Relaxed structures: I-4 Ni3P(110) on Pm-3m Ti3AlN(100)

2 cells of Ni3P(110) on 3 of Ti3AlN(100), with [001] along [010]; the film is strained by −1.4% and −4.8% in the plane and +4.0% along its normal. The learned potential PET-MAD placed the film on the substrate, for up to three pairs of terminations. DFT then relaxed up to 6 Å on each side of the interface, with the rest of the substrate held and the rest of the film rigid, and the same atoms of each slab alone.

The interface (9 Al, 9 N, 48 Ni, 16 P and 27 Ti atoms), relaxed in r2SCAN+rVV10:
109
Lattice="4.1096 0 0 0 12.3289 0 0 0 38.4" pbc="T T F"
N 2.054 2.054 7.46
N 2.054 6.164 7.46
N 2.054 10.274 7.46
Ti 2.051 0 7.796
Ti 4.106 2.057 7.793
Ti 2.051 4.109 7.796
Ti 4.106 6.167 7.793
Ti 2.051 8.219 7.796
Ti 4.106 10.276 7.793
Al 4.108 0.002 9.652
Ti 2.052 2.058 9.66
Al 4.108 4.112 9.652
Ti 2.052 6.167 9.66
Al 4.108 8.221 9.652
Ti 2.052 10.277 9.66
Ti 2.054 0.001 11.709
N 2.051 2.056 11.711
Ti 4.105 2.052 11.708
Ti 2.054 4.111 11.709
N 2.051 6.165 11.711
Ti 4.105 6.162 11.708
Ti 2.054 8.22 11.709
N 2.051 10.275 11.711
Ti 4.105 10.272 11.708
Ti 2.061 10.192 13.746
Al 0.006 12.328 13.748
Ti 2.057 2.063 13.762
Al 0.005 4.108 13.761
Ti 2.058 6.221 13.76
Al 0.004 8.211 13.764
Ti 2.079 12.321 15.729
Ti 0.007 2.046 15.847
N 2.063 2.043 15.836
Ti 2.069 4.104 15.766
Ti 0.022 6.151 15.801
N 2.068 6.167 15.816
Ti 0.021 10.272 15.78
N 2.067 10.258 15.783
Ti 2.103 8.209 15.963
Al 0.054 4.134 17.763
Ti 2.201 10.374 17.794
Al 0.063 12.277 17.793
Ti 2.035 2.033 17.89
Ti 2.196 6.056 17.854
Al 4.089 8.221 17.91
Ni 4.02 1.986 19.145
Ni 1.945 8.16 19.114
Ni 0.51 10.56 19.624
Ni 2.666 4.316 19.697
Ni 0.508 5.918 19.779
Ni 2.581 12.152 19.783
P 0.615 3.716 20.276
P 2.576 9.938 20.271
P 2.544 6.489 20.52
P 0.505 0.332 20.566
Ni 3.912 8.247 20.697
Ni 1.888 2.047 20.756
Ni 1.591 4.867 21.869
Ni 3.625 11.033 21.863
Ni 3.575 3.559 22.076
Ni 1.489 9.735 22.079
Ni 1.601 7.404 22.308
Ni 3.655 1.23 22.363
Ni 3.672 6.165 22.433
Ni 1.619 0.003 22.468
Ni 1.613 2.586 23.216
Ni 3.657 8.746 23.188
P 0.522 4.445 23.723
P 2.57 10.603 23.726
P 2.704 7.124 24.248
P 0.656 0.959 24.276
Ni 2.559 4.886 24.331
Ni 0.495 11.037 24.338
Ni 2.701 0.327 24.723
Ni 3.611 2.721 24.695
Ni 0.637 6.491 24.706
Ni 1.552 8.876 24.69
Ni 1.559 2.067 26.099
Ni 0.622 4.479 26.078
Ni 3.614 8.231 26.099
Ni 2.677 10.644 26.078
Ni 2.531 6.085 26.439
Ni 0.476 12.25 26.439
P 2.68 3.849 26.521
P 0.625 10.014 26.521
P 2.528 0.353 27.101
P 0.473 6.518 27.101
Ni 3.691 2.186 27.447
Ni 1.636 8.35 27.447
Ni 3.651 4.8 28.309
Ni 1.597 10.964 28.309
Ni 1.58 3.548 28.433
Ni 3.635 9.713 28.433
Ni 1.639 6.131 28.848
Ni 3.693 12.296 28.848
Ni 1.609 1.232 28.851
Ni 3.664 7.396 28.851
Ni 3.686 2.538 29.808
Ni 1.632 8.702 29.808
P 2.602 4.365 30.278
P 0.547 10.53 30.278
Ni 0.537 4.915 30.684
Ni 2.591 11.08 30.684
P 2.691 0.908 30.864
P 0.636 7.072 30.864
Ni 0.617 0.246 31.035
Ni 1.539 2.656 30.995
Ni 2.671 6.41 31.035
Ni 3.594 8.821 30.995

The strained slab of I-4 Ni3P(110) alone (48 Ni and 16 P atoms), relaxed in r2SCAN+rVV10:
64
Lattice="4.1096 0 0 0 12.3289 0 0 0 25.6" pbc="T T F"
Ni 3.631 2.104 7.147
Ni 2.708 4.526 7.137
Ni 1.576 8.268 7.146
Ni 0.653 10.691 7.136
P 0.679 3.849 7.253
P 2.733 10.013 7.251
Ni 0.59 5.995 7.514
Ni 2.644 12.16 7.514
P 0.601 0.411 7.863
P 2.657 6.576 7.863
Ni 1.679 2.232 8.347
Ni 3.734 8.398 8.346
Ni 3.712 3.546 9.286
Ni 1.687 4.792 9.332
Ni 1.657 9.711 9.284
Ni 3.742 10.957 9.332
Ni 3.687 1.224 9.715
Ni 1.632 7.389 9.715
Ni 3.706 6.117 9.853
Ni 1.651 12.281 9.854
Ni 1.691 2.57 10.719
Ni 3.746 8.735 10.719
P 0.518 4.39 11.076
P 2.573 10.554 11.076
P 0.67 0.911 11.631
P 2.725 7.075 11.631
Ni 2.577 4.837 11.747
Ni 0.521 11.001 11.747
Ni 2.724 0.301 12.102
Ni 3.67 2.687 12.125
Ni 0.669 6.465 12.102
Ni 1.615 8.852 12.124
Ni 1.603 2.055 13.491
Ni 0.666 4.468 13.47
Ni 3.658 8.22 13.491
Ni 2.721 10.633 13.47
Ni 2.575 6.074 13.831
Ni 0.52 12.239 13.831
P 2.724 3.838 13.913
P 0.67 10.002 13.913
P 2.572 0.342 14.493
P 0.517 6.506 14.493
Ni 3.735 2.174 14.839
Ni 1.68 8.339 14.839
Ni 3.696 4.788 15.701
Ni 1.641 10.953 15.701
Ni 1.625 3.537 15.825
Ni 3.679 9.701 15.825
Ni 1.654 1.22 16.243
Ni 1.683 6.12 16.241
Ni 3.708 7.385 16.243
Ni 3.738 12.284 16.241
Ni 3.731 2.526 17.2
Ni 1.676 8.691 17.2
P 2.647 4.354 17.671
P 0.592 10.518 17.671
Ni 0.581 4.904 18.076
Ni 2.636 11.069 18.076
P 2.736 0.897 18.256
P 0.681 7.061 18.256
Ni 0.661 0.234 18.427
Ni 1.584 2.645 18.387
Ni 2.716 6.399 18.427
Ni 3.639 8.809 18.387

The interface (9 Al, 9 N, 48 Ni, 16 P and 27 Ti atoms), relaxed in r2SCAN+rVV10:
109
Lattice="4.1096 0 0 0 12.3289 0 0 0 38.4" pbc="T T F"
Ti 2.052 2.057 7.448
Ti 2.052 6.167 7.448
Ti 2.052 10.276 7.448
Al 0.002 0.002 7.513
Al 0.002 4.112 7.513
Al 0.002 8.222 7.513
Ti 2.056 0 9.469
N 2.056 2.055 9.456
Ti 4.109 2.054 9.466
Ti 2.056 4.11 9.469
N 2.056 6.164 9.456
Ti 4.109 6.164 9.466
Ti 2.056 8.219 9.469
N 2.056 10.274 9.456
Ti 4.109 10.274 9.466
Al 0.002 0.001 11.526
Ti 2.057 2.056 11.507
Al 0.002 4.111 11.526
Ti 2.057 6.166 11.507
Al 0.002 8.22 11.526
Ti 2.057 10.275 11.507
N 2.066 2.054 13.529
N 2.059 6.157 13.537
Ti 2.061 8.222 13.547
N 2.063 10.278 13.541
Ti 0.009 2.041 13.612
Ti 2.058 4.11 13.618
Ti 0.004 6.191 13.581
Ti 0.007 10.258 13.576
Ti 2.059 12.322 13.593
Ti 2.053 2.017 15.59
Al 0.011 4.114 15.641
Ti 2.064 6.26 15.597
Al 0.013 8.223 15.626
Ti 2.062 10.206 15.608
Al 0.014 12.312 15.65
N 2.021 2.036 17.623
N 2.093 6.184 17.642
N 2.133 10.255 17.658
Ti 2.101 0.001 17.832
Ti 4.046 2.056 17.821
Ti 2.095 4.105 17.763
Ti 0.053 6.137 17.828
Ti 0.071 10.302 17.795
Ti 1.982 8.215 17.934
Ni 3.886 8.132 19.29
Ni 1.543 1.985 19.564
Ni 0.307 4.292 19.574
Ni 2.393 10.496 19.652
Ni 0.252 12.133 19.721
Ni 2.363 5.986 19.753
P 2.421 3.802 20.267
P 0.364 9.913 20.323
P 2.361 0.265 20.585
P 0.322 6.456 20.597
Ni 1.696 8.227 20.84
Ni 3.612 2.075 20.933
Ni 3.454 4.872 21.85
Ni 1.391 11.035 21.862
Ni 1.331 3.555 22.089
Ni 3.375 9.73 22.128
Ni 1.428 1.238 22.369
Ni 3.495 7.402 22.393
Ni 1.453 6.161 22.493
Ni 3.494 12.322 22.502
Ni 3.495 2.604 23.317
Ni 1.433 8.757 23.277
P 2.383 4.448 23.745
P 0.338 10.616 23.759
P 2.515 0.957 24.302
P 0.472 7.121 24.312
Ni 0.309 4.881 24.362
Ni 2.37 11.043 24.373
Ni 1.381 2.726 24.746
Ni 3.433 8.885 24.738
Ni 0.456 0.331 24.753
Ni 2.515 6.491 24.755
Ni 3.437 2.071 26.139
Ni 2.5 4.484 26.117
Ni 1.383 8.236 26.139
Ni 0.445 10.649 26.117
Ni 0.299 6.09 26.479
Ni 2.354 12.255 26.479
P 0.449 3.854 26.561
P 2.503 10.018 26.561
P 0.296 0.358 27.14
P 2.351 6.522 27.14
Ni 1.459 2.191 27.486
Ni 3.514 8.355 27.486
Ni 1.42 4.805 28.349
Ni 3.475 10.969 28.349
Ni 3.458 3.553 28.472
Ni 1.404 9.717 28.472
Ni 3.487 1.236 28.89
Ni 3.517 6.136 28.888
Ni 1.433 7.401 28.89
Ni 1.462 12.3 28.888
Ni 1.455 2.542 29.847
Ni 3.51 8.707 29.847
P 0.371 4.37 30.318
P 2.425 10.534 30.318
Ni 2.415 4.92 30.724
Ni 0.36 11.085 30.724
P 0.46 0.913 30.904
P 2.515 7.077 30.904
Ni 3.418 2.661 31.035
Ni 1.363 8.825 31.035
Ni 2.495 0.251 31.075
Ni 0.44 6.415 31.075
